Relaxed surfaces of ZnSnO3 (R3c)

Miller indices refer to the conventional cell with roughly a = 5.4 Å, c = 14.2 Å. A slab's termination, or an adsorbate's site, needn't be the most stable one. Unless it was free, the lattice is the bulk crystal's, which may come from another functional.

A (10-10) slab (42 O, 14 Sn and 14 Zn atoms), relaxed in r2SCAN+rVV10 with the first 30 atoms held:
70
Lattice="5.265 0 0 0 13.9636 0 0 0 23.675" pbc="T T F"
O 1.789 6.333 10.18
O 3.476 13.314 10.18
Zn 0 2.326 10.344
Sn 0 5.368 10.344
Zn 0 9.308 10.344
Sn 0 12.35 10.344
O 3.669 4.005 10.397
O 1.596 10.987 10.397
O 1.881 1.678 10.456
O 3.384 8.66 10.456
O 0.844 4.005 11.7
O 4.421 10.987 11.7
Zn 2.632 -0.001 11.864
O 4.228 1.678 11.917
Sn 2.632 3.041 11.864
Zn 2.632 6.981 11.864
O 1.037 8.66 11.917
Sn 2.632 10.022 11.864
O 4.513 6.333 11.975
O 0.752 13.314 11.975
O 1.789 1.678 13.219
O 3.476 8.66 13.219
Sn 0 0.713 13.384
Zn 0 4.654 13.384
O 1.596 6.333 13.437
Sn 0 7.695 13.384
Zn 0 11.635 13.384
O 3.669 13.314 13.437
O 3.384 4.005 13.495
O 1.881 10.987 13.495
O 3.789 4.105 6.889
O 1.476 11.087 6.889
O 1.236 1.5 7.216
O 4.029 8.482 7.216
O 1.888 6.444 7.4
O 3.377 13.426 7.4
Sn 5.234 3.023 7.484
Zn 0.102 6.965 7.456
Sn 0.031 10.005 7.484
Zn 5.163 13.947 7.456
Zn 2.718 4.769 8.431
Zn 2.547 11.751 8.431
O 4.302 1.745 8.727
O 0.963 8.727 8.727
Sn 2.581 0.689 8.803
Sn 2.684 7.671 8.803
O 0.911 4.032 8.904
O 4.228 6.282 8.862
O 4.353 11.013 8.904
O 1.037 13.263 8.862
O 1.08 3.882 14.836
O 4.354 6.379 14.773
O 4.185 10.863 14.836
O 0.911 13.361 14.773
O 4.322 1.651 14.971
Zn 2.429 2.179 15.041
Sn 2.582 5.369 14.994
O 0.943 8.632 14.971
Zn 2.836 9.161 15.041
Sn 2.683 12.35 14.994
Sn 5.127 3.101 16.159
Sn 0.138 10.082 16.159
Zn 5.188 0.117 16.344
Zn 0.077 7.099 16.344
O 3.425 3.955 16.363
O 1.84 10.936 16.363
O 1.634 6.137 16.548
O 3.631 13.119 16.548
O 1.126 1.694 16.683
O 4.139 8.675 16.683

A (10-10) slab (42 O, 14 Sn and 14 Zn atoms), relaxed in r2SCAN+rVV10 with the first 30 atoms held:
70
Lattice="5.265 0 0 0 13.9636 0 0 0 26.7147" pbc="T T F"
O 0.844 4.005 11.7
O 4.421 10.987 11.7
Zn 2.632 -0.001 11.864
O 4.228 1.678 11.917
Sn 2.632 3.041 11.864
Zn 2.632 6.981 11.864
O 1.037 8.66 11.917
Sn 2.632 10.022 11.864
O 4.513 6.333 11.975
O 0.752 13.314 11.975
O 1.789 1.678 13.219
O 3.476 8.66 13.219
Sn 0 0.713 13.384
Zn 0 4.654 13.384
O 1.596 6.333 13.437
Sn 0 7.695 13.384
Zn 0 11.635 13.384
O 3.669 13.314 13.437
O 3.384 4.005 13.495
O 1.881 10.987 13.495
O 4.421 6.333 14.739
O 0.844 13.314 14.739
Zn 2.632 2.326 14.904
Sn 2.632 5.368 14.904
Zn 2.632 9.308 14.904
Sn 2.632 12.35 14.904
O 4.513 1.678 15.015
O 1.037 4.005 14.957
O 0.752 8.66 15.015
O 4.228 10.987 14.957
O 1.363 10.816 6.921
O 3.543 8.698 7.374
Sn 5.177 9.747 7.55
O 4.207 1.544 8.474
Zn 2.367 11.286 8.504
O 4.311 6.314 8.845
O 0.974 8.552 8.77
O 4.312 11.104 8.833
O 1.285 13.144 8.787
Sn 2.775 7.577 8.899
Sn 2.633 0.611 9.014
Zn 5.028 2.199 10.15
O 1.754 6.282 10.168
O 1.529 10.887 10.334
Sn 0.019 12.314 10.291
O 3.583 13.36 10.3
O 1.699 1.761 10.372
O 3.834 3.842 10.375
Sn 5.186 5.383 10.36
Zn 0.036 9.202 10.402
O 3.428 8.651 10.49
Zn 5.183 0.104 16.335
O 3.425 3.852 16.284
Sn 0.065 3.08 16.44
O 1.798 6.411 16.44
Sn 0.032 9.93 16.405
O 1.763 11.058 16.353
O 3.583 8.765 16.483
O 3.474 13.235 16.558
O 1.208 1.507 16.753
Zn 5.166 6.24 16.83
Zn 3.126 11.646 17.61
O 0.628 4.364 17.837
Zn 2.467 4.77 17.809
Sn 2.581 7.783 17.892
O 0.684 8.461 17.864
O 4.74 10.899 18.14
O 3.749 6.163 18.168
Zn 4.757 9.247 19.184
O 3.045 8.718 19.565

A (10-10) slab (66 O, 22 Sn and 22 Zn atoms), relaxed in r2SCAN+rVV10 with the first 44 atoms held:
110
Lattice="5.265 0 0 0 13.9636 0 0 0 29.7545" pbc="T T F"
Zn 2.632 -0.001 11.864
O 4.228 1.678 11.917
Sn 2.632 3.041 11.864
Zn 2.632 6.981 11.864
O 1.037 8.66 11.917
Sn 2.632 10.022 11.864
O 4.513 6.333 11.975
O 0.752 13.314 11.975
O 1.789 1.678 13.219
O 3.476 8.66 13.219
Sn 0 0.713 13.384
Zn 0 4.654 13.384
O 1.596 6.333 13.437
Sn 0 7.695 13.384
Zn 0 11.635 13.384
O 3.669 13.314 13.437
O 3.384 4.005 13.495
O 1.881 10.987 13.495
O 4.421 6.333 14.739
O 0.844 13.314 14.739
Zn 2.632 2.326 14.904
Sn 2.632 5.368 14.904
Zn 2.632 9.308 14.904
Sn 2.632 12.35 14.904
O 4.513 1.678 15.015
O 1.037 4.005 14.957
O 0.752 8.66 15.015
O 4.228 10.987 14.957
O 3.476 4.005 16.259
O 1.789 10.987 16.259
Zn 0 -0.001 16.424
Sn 0 3.041 16.424
Zn 0 6.981 16.424
Sn 0 10.022 16.424
O 1.596 1.678 16.477
O 1.881 6.333 16.535
O 3.669 8.66 16.477
O 3.384 13.314 16.535
O 4.421 1.678 17.779
O 0.844 8.66 17.779
Sn 2.632 0.713 17.944
Zn 2.632 4.654 17.944
Sn 2.632 7.695 17.944
Zn 2.632 11.635 17.944
O 3.868 4.11 6.823
O 1.397 11.092 6.823
O 1.25 1.511 7.235
O 4.015 8.493 7.235
O 1.9 6.49 7.386
O 3.365 13.472 7.386
Zn 5.16 0.002 7.498
Sn 0.004 3.039 7.536
Zn 0.105 6.984 7.498
Sn 5.261 10.02 7.536
Zn 2.752 4.827 8.257
Zn 2.513 11.809 8.257
O 4.314 1.751 8.739
O 0.951 8.733 8.739
Sn 2.567 0.719 8.803
Sn 2.698 7.701 8.803
O 0.995 4.11 8.873
O 4.22 6.261 8.878
O 4.27 11.092 8.873
O 1.045 13.242 8.878
O 1.755 6.444 10.215
O 3.51 13.426 10.215
O 1.818 1.711 10.411
Zn 5.225 2.348 10.431
O 3.77 3.962 10.377
Sn 0.056 5.355 10.361
O 3.447 8.692 10.411
Zn 0.04 9.329 10.431
O 1.495 10.944 10.377
Sn 5.209 12.337 10.361
O 0.876 4.015 11.72
O 4.389 10.997 11.72
O 0.759 4.018 18.028
O 4.209 6.331 17.974
O 4.506 11 18.028
O 1.056 13.313 17.974
O 1.745 6.323 19.312
O 3.52 13.305 19.312
Zn 0.056 2.385 19.374
Sn 5.232 5.344 19.419
Zn 5.209 9.367 19.374
Sn 0.033 12.326 19.419
O 3.704 3.965 19.484
O 1.561 10.947 19.484
O 1.893 1.747 19.56
O 3.372 8.729 19.56
O 0.937 4.071 20.837
O 4.328 11.053 20.837
O 4.233 1.588 20.862
O 1.032 8.57 20.862
O 4.281 6.3 20.993
O 0.984 13.282 20.993
Sn 2.707 3.033 21.065
Sn 2.558 10.015 21.065
Zn 2.373 6.767 21.151
Zn 2.892 13.749 21.151
Sn 0.186 0.782 22.156
Sn 5.079 7.764 22.156
O 1.897 1.601 22.417
Zn 5.189 4.778 22.394
O 3.368 8.583 22.417
Zn 0.076 11.76 22.394
O 3.615 3.854 22.609
O 1.65 10.836 22.609
O 1.083 6.373 22.731
O 4.182 13.355 22.731

A (10-10) slab (66 O, 22 Sn and 22 Zn atoms), relaxed in r2SCAN+rVV10 with the first 44 atoms held:
110
Lattice="5.265 0 0 0 13.9636 0 0 0 32.7942" pbc="T T F"
Sn 0 0.713 13.384
Zn 0 4.654 13.384
O 1.596 6.333 13.437
Sn 0 7.695 13.384
Zn 0 11.635 13.384
O 3.669 13.314 13.437
O 3.384 4.005 13.495
O 1.881 10.987 13.495
O 4.421 6.333 14.739
O 0.844 13.314 14.739
Zn 2.632 2.326 14.904
Sn 2.632 5.368 14.904
Zn 2.632 9.308 14.904
Sn 2.632 12.35 14.904
O 4.513 1.678 15.015
O 1.037 4.005 14.957
O 0.752 8.66 15.015
O 4.228 10.987 14.957
O 3.476 4.005 16.259
O 1.789 10.987 16.259
Zn 0 -0.001 16.424
Sn 0 3.041 16.424
Zn 0 6.981 16.424
Sn 0 10.022 16.424
O 1.596 1.678 16.477
O 1.881 6.333 16.535
O 3.669 8.66 16.477
O 3.384 13.314 16.535
O 4.421 1.678 17.779
O 0.844 8.66 17.779
Sn 2.632 0.713 17.944
Zn 2.632 4.654 17.944
Sn 2.632 7.695 17.944
Zn 2.632 11.635 17.944
O 4.228 6.333 17.997
O 1.037 13.314 17.997
O 0.752 4.005 18.055
O 4.513 10.987 18.055
O 1.789 6.333 19.299
O 3.476 13.314 19.299
Zn 0 2.326 19.463
Sn 0 5.368 19.463
Zn 0 9.308 19.463
Sn 0 12.35 19.463
O 1.366 10.851 6.924
O 3.553 8.74 7.352
Sn 5.177 9.795 7.561
O 4.178 1.504 8.495
Zn 2.355 11.317 8.512
O 4.304 6.353 8.83
O 0.981 8.594 8.773
O 4.296 11.163 8.813
O 1.248 13.161 8.796
Sn 2.793 7.644 8.887
Sn 2.602 0.604 9.08
Zn 4.997 2.188 10.133
O 1.752 6.337 10.121
O 1.662 1.871 10.326
O 1.521 10.886 10.345
Sn 5.26 12.335 10.28
O 3.9 3.87 10.37
Sn 5.182 5.462 10.355
O 3.523 13.34 10.371
O 3.481 8.704 10.471
Zn 0.107 9.2 10.453
O 0.944 4.205 11.685
O 4.458 10.992 11.691
Sn 2.626 3.112 11.79
Zn 2.563 6.936 11.845
O 4.143 1.646 11.914
Sn 2.678 10.048 11.857
O 0.76 13.334 11.929
Zn 2.612 0.026 11.991
O 4.45 6.382 11.99
O 1.139 8.611 11.969
O 1.76 1.716 13.181
O 3.524 8.72 13.238
O 3.687 4.01 19.505
O 3.405 8.715 19.517
O 1.576 10.989 19.481
O 1.906 1.722 19.572
O 0.879 4.037 20.811
Zn 2.654 0.047 20.912
O 1.072 8.6 20.934
Sn 2.626 10.01 20.909
O 4.437 10.939 20.934
O 4.248 1.687 21.043
Sn 2.663 3.075 20.984
O 0.791 13.441 20.975
O 4.379 6.321 21.088
Zn 2.466 6.77 21.166
O 3.365 8.501 22.341
O 1.765 1.793 22.43
Zn 5.182 4.765 22.388
Sn 5.258 7.776 22.41
Sn 0.056 0.624 22.462
O 1.79 11.062 22.461
O 3.583 13.446 22.51
O 3.487 3.942 22.654
O 1.206 6.215 22.704
Zn 5.15 10.87 22.917
Zn 3.138 2.31 23.681
O 0.585 9.013 23.837
Zn 2.429 9.439 23.836
Sn 2.578 12.439 23.902
O 0.67 13.096 23.886
O 4.767 1.594 24.201
O 3.713 10.817 24.254
Zn 4.751 13.892 25.222
O 3.019 13.41 25.567
